Relaxed structures from a DFT study of Zr at the Σ3 (112)[1-10] symmetric tilt grain boundary in fcc Cu

They can include metastable forms and reference structures, such as a clean host or a free molecule. Learned potentials proposed many of the starting structures, and made any amorphous part.

A periodic cell (Cu231Zr), relaxed in r2SCAN with the first 20 atoms held:
232
Lattice="5.0567 6.1932 0 -5.0567 6.1932 0 0 0 42.5377" pbc="T T T"
Cu 0 0.061 0.922
Cu -1.264 4.151 0.874
Cu 1.264 4.15 0.874
Cu -2.528 6.254 0.922
Cu 0 6.254 0.922
Cu 2.528 6.254 0.922
Cu -1.264 10.344 0.874
Cu 1.264 10.344 0.874
Cu -2.529 3.63 40.982
Cu 0 3.63 40.982
Cu 2.529 3.63 40.982
Cu 0 9.823 40.982
Cu -3.793 5.758 41.424
Cu -1.264 5.758 41.424
Cu 1.264 5.758 41.424
Cu 3.793 5.758 41.424
Cu -1.264 1.926 42.401
Cu 1.264 1.926 42.401
Cu -1.264 8.119 42.401
Cu 1.264 8.119 42.401
Cu 0.001 2.326 2.018
Cu -2.527 8.52 2.018
Cu 0.001 8.52 2.018
Cu 2.529 8.52 2.017
Cu -3.791 6.578 2.949
Cu 1.266 6.577 2.95
Cu 3.794 6.577 2.95
Cu -1.263 6.577 2.95
Cu -2.526 4.493 3.225
Cu 0.003 4.493 3.225
Cu 2.531 4.493 3.225
Cu 0.002 10.686 3.225
Cu -1.262 2.53 4.194
Cu 1.267 2.531 4.195
Cu -1.262 8.724 4.196
Cu 1.266 8.724 4.196
Cu 0.001 0.481 5.015
Cu -2.528 6.674 5.015
Cu 0.002 6.674 5.015
Cu 2.53 6.674 5.015
Cu -1.264 4.609 5.533
Cu 1.265 4.61 5.535
Cu -1.264 10.803 5.536
Cu 1.264 10.803 5.535
Cu 0 2.574 6.373
Cu -2.528 8.768 6.375
Cu 0 8.768 6.375
Cu 2.529 8.767 6.374
Cu -3.794 6.696 7.135
Cu -1.266 6.696 7.132
Cu 1.263 6.697 7.135
Cu 3.792 6.695 7.134
Cu -2.531 4.635 7.772
Cu -0.003 4.635 7.771
Cu 2.526 4.636 7.775
Cu -0.003 10.828 7.775
Cu -1.267 2.58 8.552
Cu 1.26 2.582 8.552
Cu -1.267 8.774 8.554
Cu 1.262 8.775 8.553
Cu -0.005 0.513 9.29
Cu -2.532 6.707 9.287
Cu -0.004 6.706 9.288
Cu 2.526 6.707 9.291
Cu -1.27 4.645 9.973
Cu 1.258 4.646 9.979
Cu 3.787 4.645 9.98
Cu 1.26 10.84 9.979
Cu -0.006 2.585 10.732
Cu -2.535 8.779 10.731
Cu -0.003 8.779 10.731
Cu 2.523 8.779 10.732
Cu -3.799 6.716 11.46
Cu -1.27 6.714 11.459
Cu 1.258 6.716 11.46
Cu 3.786 6.715 11.466
Cu -2.533 4.652 12.163
Cu -0.011 4.652 12.162
Cu 2.519 4.653 12.168
Cu -0.006 10.845 12.168
Cu -1.272 2.59 12.917
Cu 1.252 2.592 12.918
Cu -1.272 8.783 12.91
Cu 1.26 8.785 12.918
Cu -0.007 0.528 13.643
Cu -2.537 6.722 13.634
Cu -0.009 6.722 13.634
Cu 2.518 6.722 13.643
Cu -3.789 4.659 14.341
Cu -1.273 4.659 14.35
Cu 1.241 4.659 14.341
Cu 3.783 4.657 14.343
Cu -0.021 2.595 15.114
Cu -2.541 8.786 15.098
Cu -0.007 8.786 15.097
Cu 2.529 8.788 15.114
Cu -3.798 6.732 15.819
Cu -1.275 6.726 15.809
Cu 1.249 6.732 15.819
Cu 3.782 6.73 15.83
Cu -2.532 4.662 16.535
Cu -0.02 4.663 16.536
Cu 2.493 4.662 16.485
Cu 0.013 10.855 16.486
Cu 1.23 2.598 17.291
Cu -1.277 8.778 17.282
Cu 1.275 8.792 17.29
Cu -1.275 2.622 17.367
Cu -0.008 0.565 17.998
Cu -2.541 6.715 17.989
Cu -0.013 6.716 17.989
Cu 2.511 6.759 17.998
Cu 3.779 4.682 18.561
Cu -1.278 4.689 18.738
Cu 1.275 4.653 18.7
Cu 1.226 10.846 18.7
Cu -2.611 8.759 19.467
Cu 0.058 8.758 19.465
Cu -0.024 2.637 19.653
Cu 2.528 8.831 19.653
Cu -3.818 6.671 20.14
Cu 1.265 6.672 20.14
Cu 3.781 6.714 20.135
Cu -1.276 6.792 20.189
Cu -1.274 4.319 21.116
Cu 1.153 4.316 21.11
Zr -1.272 10.341 21.1
Cu 1.356 10.509 21.108
Cu -1.277 2.104 22.137
Cu 1.334 2.127 22.091
Cu 1.17 8.321 22.092
Cu 0.018 0.032 22.225
Cu -2.549 6.155 22.183
Cu -0.004 6.156 22.183
Cu 2.487 6.225 22.225
Cu -1.276 8.136 22.628
Cu -2.527 3.914 23.322
Cu -0.026 3.913 23.323
Cu 2.463 3.916 23.424
Cu 0.04 10.108 23.427
Cu -1.277 5.91 24.241
Cu 3.78 5.888 24.237
Cu -3.787 5.895 24.256
Cu 1.233 5.895 24.256
Cu -0.013 1.786 24.568
Cu 2.517 7.98 24.566
Cu -2.573 7.97 24.738
Cu 0.02 7.969 24.739
Cu -1.277 3.775 25.526
Cu 1.216 3.784 25.578
Cu -1.277 9.971 25.568
Cu 1.289 9.977 25.579
Cu -2.532 5.847 26.348
Cu -0.019 5.847 26.348
Cu 2.516 5.845 26.33
Cu -0.01 12.038 26.329
Cu -1.274 1.711 26.893
Cu 1.237 1.709 26.936
Cu 1.271 7.903 26.935
Cu -1.274 7.905 26.957
Cu -2.524 3.756 27.741
Cu -0.025 3.756 27.741
Cu 2.512 3.755 27.733
Cu -0.004 9.948 27.733
Cu -3.802 5.823 28.478
Cu -1.274 5.822 28.489
Cu 1.255 5.823 28.478
Cu 3.783 5.821 28.467
Cu -0.014 1.687 29.142
Cu 2.526 7.881 29.142
Cu -2.539 7.881 29.154
Cu -0.005 7.881 29.154
Cu -1.272 3.742 29.926
Cu 1.254 3.743 29.908
Cu -1.272 9.935 29.908
Cu 1.259 9.935 29.909
Cu -2.536 5.805 30.647
Cu -0.006 5.805 30.647
Cu 2.523 5.805 30.638
Cu -0.008 11.998 30.638
Cu -1.27 1.67 31.342
Cu 1.255 1.671 31.342
Cu -1.27 7.864 31.346
Cu 1.261 7.864 31.342
Cu -2.536 3.728 32.095
Cu -0.004 3.728 32.095
Cu 2.522 3.729 32.088
Cu -0.005 9.922 32.089
Cu -3.799 5.789 32.815
Cu -1.269 5.787 32.819
Cu 1.261 5.788 32.815
Cu 3.788 5.787 32.814
Cu -0.005 1.655 33.526
Cu -2.534 7.849 33.524
Cu -0.003 7.848 33.524
Cu 2.525 7.849 33.526
Cu -1.268 3.713 34.277
Cu 1.262 3.713 34.279
Cu -1.268 9.906 34.274
Cu 1.259 9.907 34.279
Cu -2.532 5.772 34.991
Cu -0.002 5.772 34.991
Cu 2.526 5.772 34.99
Cu -0.003 11.965 34.99
Cu -1.267 1.641 35.701
Cu 1.262 1.641 35.701
Cu -1.266 7.834 35.698
Cu 1.262 7.835 35.701
Cu -2.53 3.698 36.474
Cu -0.002 3.698 36.474
Cu 2.528 3.698 36.474
Cu -0.003 9.892 36.474
Cu -3.794 5.753 37.16
Cu -1.265 5.753 37.16
Cu 1.263 5.753 37.16
Cu 3.791 5.753 37.159
Cu -0.001 1.627 37.867
Cu -2.528 7.82 37.865
Cu -0.001 7.82 37.865
Cu 2.528 7.821 37.867
Cu -1.264 3.681 38.693
Cu 1.264 3.681 38.692
Cu -1.264 9.874 38.693
Cu 1.264 9.874 38.692
Cu -2.528 5.73 39.313
Cu 0 5.73 39.313
Cu 2.529 5.731 39.313
Cu 0 11.924 39.313
Cu -1.263 1.611 40.019
Cu 1.266 1.611 40.018
Cu -1.263 7.804 40.018
Cu 1.265 7.804 40.018

A periodic cell (Cu231Zr), relaxed in r2SCAN with the first 20 atoms held:
232
Lattice="5.0567 6.1932 0 -5.0567 6.1932 0 0 0 42.5377" pbc="T T T"
Cu 0 0.061 0.922
Cu -1.264 4.151 0.874
Cu 1.264 4.15 0.874
Cu -2.528 6.254 0.922
Cu 0 6.254 0.922
Cu 2.528 6.254 0.922
Cu -1.264 10.344 0.874
Cu 1.264 10.344 0.874
Cu -2.529 3.63 40.982
Cu 0 3.63 40.982
Cu 2.529 3.63 40.982
Cu 0 9.823 40.982
Cu -3.793 5.758 41.424
Cu -1.264 5.758 41.424
Cu 1.264 5.758 41.424
Cu 3.793 5.758 41.424
Cu -1.264 1.926 42.401
Cu 1.264 1.926 42.401
Cu -1.264 8.119 42.401
Cu 1.264 8.119 42.401
Cu 0.001 2.336 2.015
Cu -2.527 8.529 2.014
Cu 0.001 8.529 2.014
Cu 2.53 8.529 2.014
Cu -3.791 6.602 2.955
Cu -1.263 6.602 2.954
Cu 1.266 6.602 2.955
Cu 3.794 6.603 2.954
Cu -2.526 4.52 3.205
Cu 0.003 4.519 3.205
Cu 2.531 4.519 3.202
Cu 0.003 10.713 3.202
Cu -1.262 2.576 4.187
Cu 1.267 2.576 4.187
Cu -1.262 8.769 4.187
Cu 1.266 8.769 4.187
Cu 0.001 0.543 5.016
Cu -2.526 6.736 5.016
Cu 0 6.736 5.016
Cu 2.53 6.736 5.016
Cu -3.793 4.673 5.514
Cu -1.263 4.672 5.517
Cu 1.265 4.673 5.514
Cu 3.793 4.673 5.514
Cu 0.001 2.65 6.363
Cu -2.527 8.843 6.365
Cu 0 8.844 6.365
Cu 2.528 8.844 6.363
Cu -3.793 6.777 7.126
Cu -1.265 6.777 7.13
Cu 1.262 6.777 7.127
Cu 3.792 6.777 7.128
Cu -2.532 4.721 7.763
Cu -0.001 4.721 7.763
Cu 2.527 4.721 7.762
Cu -0.003 10.915 7.762
Cu -1.267 2.674 8.535
Cu 1.263 2.675 8.539
Cu -1.267 8.868 8.541
Cu 1.26 8.868 8.539
Cu -0.002 0.609 9.272
Cu -2.533 6.803 9.279
Cu -0.003 6.803 9.279
Cu 2.522 6.802 9.272
Cu -3.8 4.748 9.979
Cu -1.269 4.748 9.974
Cu 1.262 4.748 9.979
Cu 3.787 4.748 9.979
Cu -0.004 2.695 10.703
Cu -2.532 8.889 10.713
Cu -0.007 8.888 10.713
Cu 2.522 8.888 10.703
Cu -3.802 6.823 11.444
Cu -1.271 6.822 11.445
Cu 1.26 6.823 11.444
Cu 3.786 6.823 11.427
Cu -2.539 4.771 12.18
Cu -0.004 4.771 12.18
Cu 2.527 4.772 12.194
Cu -0.013 10.964 12.193
Cu -1.273 2.716 12.858
Cu 1.256 2.717 12.87
Cu -1.272 8.908 12.881
Cu 1.256 8.909 12.87
Cu -0.025 0.65 13.606
Cu -2.544 6.842 13.614
Cu -0.003 6.842 13.615
Cu 2.534 6.843 13.606
Cu -3.82 4.799 14.405
Cu -1.274 4.802 14.382
Cu 1.272 4.8 14.406
Cu 3.783 4.801 14.451
Cu -0.019 2.745 14.997
Cu -2.541 8.936 15.016
Cu -0.01 8.936 15.017
Cu 2.526 8.939 14.997
Cu -3.842 6.877 15.767
Cu -1.276 6.871 15.778
Cu 1.29 6.877 15.766
Cu 3.781 6.869 15.822
Cu -2.576 4.872 16.601
Cu 0.021 4.872 16.6
Cu 2.517 4.885 16.784
Cu -0.014 11.078 16.783
Cu -1.277 2.815 17.104
Cu 1.233 2.799 17.088
Cu -1.277 8.986 17.108
Cu 1.27 8.992 17.088
Cu -2.596 7.016 17.92
Cu 0.042 7.016 17.917
Cu -0.027 0.822 18.028
Cu 2.529 7.016 18.027
Cu -1.278 5.045 18.704
Cu 2.487 3.139 19.12
Cu 0.017 9.334 19.121
Cu -0.003 3.071 19.161
Cu 3.779 5.212 19.22
Cu 2.506 9.264 19.161
Cu -3.72 5.237 19.265
Cu 1.165 5.238 19.266
Zr -1.274 7.249 20.239
Cu -3.904 7.43 20.241
Cu 1.355 7.429 20.24
Cu 3.782 7.434 20.232
Cu 1.264 3.592 21.207
Cu -1.277 3.721 21.152
Cu -1.276 9.823 21.211
Cu 1.24 9.786 21.207
Cu 2.528 5.752 21.694
Cu -0.026 11.945 21.695
Cu -2.616 5.684 21.884
Cu 0.06 5.683 21.885
Cu -1.279 1.617 22.607
Cu 1.272 1.579 22.648
Cu 1.226 7.772 22.648
Cu -1.28 7.801 22.781
Cu 2.51 3.688 23.349
Cu -0.009 9.88 23.349
Cu -2.541 3.644 23.358
Cu -0.015 3.645 23.358
Cu 3.779 5.746 23.981
Cu -3.829 5.722 24.059
Cu -1.278 5.708 24.067
Cu 1.274 5.722 24.06
Cu -0.022 1.596 24.811
Cu 2.524 7.789 24.81
Cu -2.565 7.789 24.859
Cu 0.01 7.789 24.859
Cu -1.277 3.661 25.54
Cu 1.247 3.667 25.53
Cu -1.276 9.859 25.518
Cu 1.257 9.86 25.53
Cu 2.528 5.726 26.236
Cu -0.023 11.919 26.236
Cu -2.543 5.723 26.252
Cu -0.009 5.723 26.252
Cu -1.276 1.598 26.996
Cu 1.24 1.599 27.003
Cu -1.276 7.79 27.002
Cu 1.266 7.792 27.003
Cu -2.539 3.664 27.717
Cu -0.011 3.664 27.717
Cu 2.517 3.664 27.707
Cu -0.01 9.857 27.708
Cu -3.806 5.728 28.433
Cu -1.274 5.726 28.441
Cu 1.258 5.728 28.433
Cu 3.782 5.726 28.435
Cu -0.012 1.598 29.177
Cu -2.54 7.792 29.172
Cu -0.007 7.792 29.173
Cu 2.522 7.792 29.177
Cu -1.273 3.663 29.898
Cu 1.256 3.665 29.896
Cu -1.273 9.857 29.891
Cu 1.255 9.859 29.896
Cu -2.538 5.727 30.622
Cu -0.006 5.727 30.622
Cu 2.521 5.727 30.622
Cu -0.008 11.92 30.622
Cu 1.256 1.599 31.349
Cu -1.272 7.792 31.348
Cu 1.258 7.793 31.349
Cu -1.272 1.599 31.354
Cu -2.535 3.664 32.083
Cu -0.007 3.663 32.082
Cu 2.522 3.664 32.079
Cu -0.007 9.857 32.08
Cu -3.799 5.726 32.806
Cu -1.27 5.726 32.803
Cu 1.259 5.726 32.805
Cu 3.787 5.726 32.805
Cu -0.005 1.599 33.527
Cu -2.534 7.793 33.524
Cu -0.005 7.792 33.524
Cu 2.523 7.792 33.527
Cu -1.269 3.664 34.272
Cu 1.26 3.664 34.269
Cu -1.269 9.857 34.27
Cu 1.259 9.857 34.269
Cu -2.532 5.726 34.983
Cu -0.004 5.726 34.983
Cu 2.525 5.726 34.985
Cu -0.004 11.919 34.985
Cu -1.268 1.6 35.7
Cu 1.261 1.601 35.699
Cu -1.267 7.794 35.698
Cu 1.261 7.795 35.699
Cu -2.531 3.665 36.47
Cu -0.002 3.665 36.47
Cu 2.526 3.665 36.469
Cu -0.003 9.858 36.469
Cu -3.794 5.723 37.156
Cu -1.266 5.723 37.156
Cu 1.262 5.724 37.156
Cu 3.791 5.723 37.158
Cu -0.001 1.602 37.865
Cu -2.53 7.795 37.865
Cu -0.001 7.796 37.865
Cu 2.527 7.795 37.865
Cu -1.265 3.663 38.69
Cu 1.264 3.664 38.689
Cu -1.265 9.857 38.69
Cu 1.263 9.857 38.689
Cu -2.529 5.716 39.312
Cu 0 5.716 39.312
Cu 2.528 5.716 39.312
Cu 0 11.909 39.312
Cu -1.263 1.603 40.019
Cu 1.265 1.603 40.019
Cu -1.263 7.796 40.018
Cu 1.265 7.796 40.018

A periodic cell (Cu231Zr), relaxed in r2SCAN with the first 20 atoms held:
232
Lattice="5.0567 6.1932 0 -5.0567 6.1932 0 0 0 42.5377" pbc="T T T"
Cu 0 0.061 0.922
Cu -1.264 4.151 0.874
Cu 1.264 4.15 0.874
Cu -2.528 6.254 0.922
Cu 0 6.254 0.922
Cu 2.528 6.254 0.922
Cu -1.264 10.344 0.874
Cu 1.264 10.344 0.874
Cu -2.529 3.63 40.982
Cu 0 3.63 40.982
Cu 2.529 3.63 40.982
Cu 0 9.823 40.982
Cu -3.793 5.758 41.424
Cu -1.264 5.758 41.424
Cu 1.264 5.758 41.424
Cu 3.793 5.758 41.424
Cu -1.264 1.926 42.401
Cu 1.264 1.926 42.401
Cu -1.264 8.119 42.401
Cu 1.264 8.119 42.401
Cu 0.001 2.33 2.017
Cu -2.527 8.524 2.017
Cu 0.001 8.524 2.017
Cu 2.53 8.524 2.017
Cu -3.791 6.588 2.952
Cu -1.263 6.588 2.952
Cu 1.266 6.588 2.952
Cu 3.794 6.588 2.952
Cu -2.526 4.504 3.216
Cu 0.003 4.504 3.217
Cu 2.531 4.504 3.217
Cu 0.002 10.698 3.217
Cu -1.262 2.55 4.194
Cu 1.266 2.55 4.194
Cu -1.262 8.743 4.194
Cu 1.266 8.743 4.194
Cu 0.001 0.507 5.016
Cu -2.527 6.7 5.017
Cu 0.001 6.7 5.017
Cu 2.529 6.7 5.018
Cu -1.264 4.636 5.527
Cu 1.265 4.636 5.528
Cu -1.264 10.83 5.528
Cu 1.264 10.83 5.527
Cu 0 2.606 6.373
Cu -2.528 8.799 6.372
Cu 0 8.799 6.373
Cu 2.529 8.799 6.372
Cu -3.794 6.731 7.134
Cu -1.265 6.731 7.134
Cu 1.263 6.731 7.135
Cu 3.792 6.731 7.135
Cu -2.531 4.671 7.768
Cu -0.003 4.672 7.769
Cu 2.526 4.671 7.769
Cu -0.003 10.865 7.768
Cu -1.267 2.62 8.551
Cu 1.262 2.621 8.551
Cu -1.267 8.813 8.551
Cu 1.261 8.813 8.551
Cu -0.004 0.554 9.289
Cu -2.532 6.748 9.286
Cu -0.004 6.748 9.289
Cu 2.525 6.748 9.288
Cu -3.797 4.689 9.973
Cu -1.27 4.689 9.973
Cu 1.259 4.689 9.974
Cu 3.788 4.689 9.974
Cu -0.005 2.631 10.73
Cu -2.533 8.825 10.731
Cu -0.005 8.824 10.731
Cu 2.523 8.825 10.731
Cu -3.798 6.763 11.457
Cu -1.272 6.763 11.458
Cu 1.259 6.763 11.459
Cu 3.786 6.763 11.459
Cu -2.535 4.702 12.16
Cu -0.008 4.702 12.161
Cu 2.521 4.702 12.161
Cu -0.006 10.895 12.161
Cu -1.271 2.642 12.916
Cu 1.257 2.642 12.917
Cu -1.271 8.835 12.917
Cu 1.256 8.836 12.916
Cu -0.008 0.584 13.633
Cu -2.537 6.774 13.636
Cu -0.008 6.777 13.633
Cu 2.52 6.776 13.636
Cu -3.8 4.713 14.339
Cu -1.274 4.713 14.339
Cu 1.254 4.712 14.338
Cu 3.785 4.712 14.338
Cu -0.01 2.654 15.115
Cu -2.538 8.844 15.112
Cu -0.009 8.847 15.115
Cu 2.519 8.846 15.109
Cu -3.805 6.791 15.807
Cu -1.273 6.791 15.807
Cu 1.254 6.79 15.809
Cu 3.782 6.79 15.808
Cu -2.539 4.722 16.508
Cu -0.016 4.725 16.504
Cu 2.517 4.722 16.497
Cu -0.007 10.918 16.504
Cu -1.281 2.661 17.324
Cu 1.256 2.665 17.331
Cu -1.279 8.858 17.331
Cu 1.257 8.855 17.324
Cu -0.014 0.616 17.974
Cu -2.541 6.805 17.961
Cu -0.011 6.809 17.974
Cu 2.516 6.817 17.979
Cu 1.258 4.744 18.639
Cu 3.773 4.744 18.639
Cu -3.805 4.715 18.664
Cu -1.277 4.715 18.665
Cu -0.024 2.71 19.585
Cu -2.542 8.896 19.637
Cu -0.002 8.904 19.585
Cu 2.516 8.903 19.647
Cu -3.806 6.71 20.074
Cu -1.277 6.71 20.075
Cu 1.247 6.789 20.116
Cu 3.783 6.787 20.116
Cu 1.198 4.461 21.007
Cu -1.222 10.653 21.008
Cu -1.302 4.424 21.08
Cu 1.279 10.617 21.079
Cu 1.097 2.175 21.824
Cu -1.124 8.367 21.824
Cu -1.316 2.193 22.087
Cu 1.29 8.386 22.087
Cu -0.023 0.069 22.201
Cu -0.004 6.261 22.2
Cu 2.516 6.278 22.186
Cu -2.542 6.365 22.195
Zr 2.516 3.796 23.288
Cu -2.541 4.026 23.265
Cu -0.096 4.008 23.255
Cu 0.07 10.201 23.253
Cu -3.797 5.926 24.249
Cu -1.288 5.927 24.249
Cu 1.223 5.957 24.281
Cu 3.806 5.958 24.281
Cu 0.051 1.866 24.435
Cu -0.08 8.059 24.435
Cu 2.514 8.029 24.463
Cu -2.543 7.89 24.886
Cu -1.291 3.768 25.488
Cu 1.262 9.962 25.487
Cu 1.2 3.771 25.606
Cu -1.229 9.964 25.608
Cu -0.035 5.822 26.345
Cu 2.515 5.817 26.33
Cu 0.007 12.016 26.346
Cu -2.543 5.797 26.365
Cu -1.277 1.694 26.822
Cu 1.251 7.887 26.82
Cu 1.22 1.685 26.971
Cu -1.246 7.877 26.972
Cu -2.541 3.71 27.701
Cu -0.048 3.733 27.749
Cu 2.516 3.727 27.738
Cu 0.024 9.926 27.75
Cu -3.799 5.796 28.491
Cu -1.281 5.795 28.491
Cu 1.251 5.8 28.459
Cu 3.783 5.8 28.459
Cu -0.027 1.663 29.138
Cu 0.007 7.856 29.138
Cu 2.518 7.853 29.101
Cu -2.538 7.858 29.156
Cu -1.289 3.717 29.915
Cu 1.249 3.718 29.903
Cu -1.268 9.912 29.903
Cu 1.269 9.911 29.915
Cu -2.537 5.783 30.649
Cu -0.007 5.783 30.637
Cu 2.519 5.782 30.624
Cu -0.01 11.976 30.637
Cu -1.278 1.648 31.329
Cu 1.253 1.65 31.338
Cu -1.268 7.843 31.338
Cu 1.262 7.842 31.329
Cu -2.536 3.708 32.101
Cu -0.009 3.708 32.083
Cu 2.521 3.707 32.082
Cu -0.005 9.901 32.083
Cu -3.8 5.769 32.815
Cu -1.269 5.769 32.815
Cu 1.259 5.77 32.807
Cu 3.784 5.77 32.807
Cu -0.008 1.638 33.518
Cu -2.534 7.832 33.522
Cu -0.003 7.831 33.518
Cu 2.523 7.831 33.519
Cu -1.267 3.697 34.277
Cu 1.258 3.698 34.269
Cu -1.269 9.892 34.27
Cu 1.256 9.891 34.277
Cu -2.533 5.758 34.989
Cu -0.003 5.758 34.986
Cu 2.524 5.758 34.985
Cu -0.005 11.952 34.987
Cu -1.268 1.629 35.698
Cu 1.26 1.629 35.696
Cu -1.266 7.822 35.696
Cu 1.261 7.822 35.698
Cu -2.532 3.687 36.471
Cu -0.002 3.688 36.473
Cu 2.525 3.688 36.467
Cu -0.004 9.881 36.473
Cu -3.795 5.744 37.158
Cu -1.266 5.744 37.158
Cu 1.262 5.743 37.157
Cu 3.79 5.744 37.157
Cu -0.001 1.619 37.864
Cu -2.53 7.812 37.862
Cu -0.001 7.812 37.864
Cu 2.527 7.812 37.864
Cu -1.265 3.675 38.69
Cu 1.265 3.675 38.69
Cu -1.266 9.869 38.69
Cu 1.264 9.869 38.69
Cu -2.529 5.726 39.312
Cu 0 5.726 39.312
Cu 2.528 5.726 39.312
Cu 0 11.919 39.312
Cu -1.264 1.608 40.018
Cu 1.266 1.608 40.017
Cu -1.264 7.802 40.017
Cu 1.266 7.802 40.018
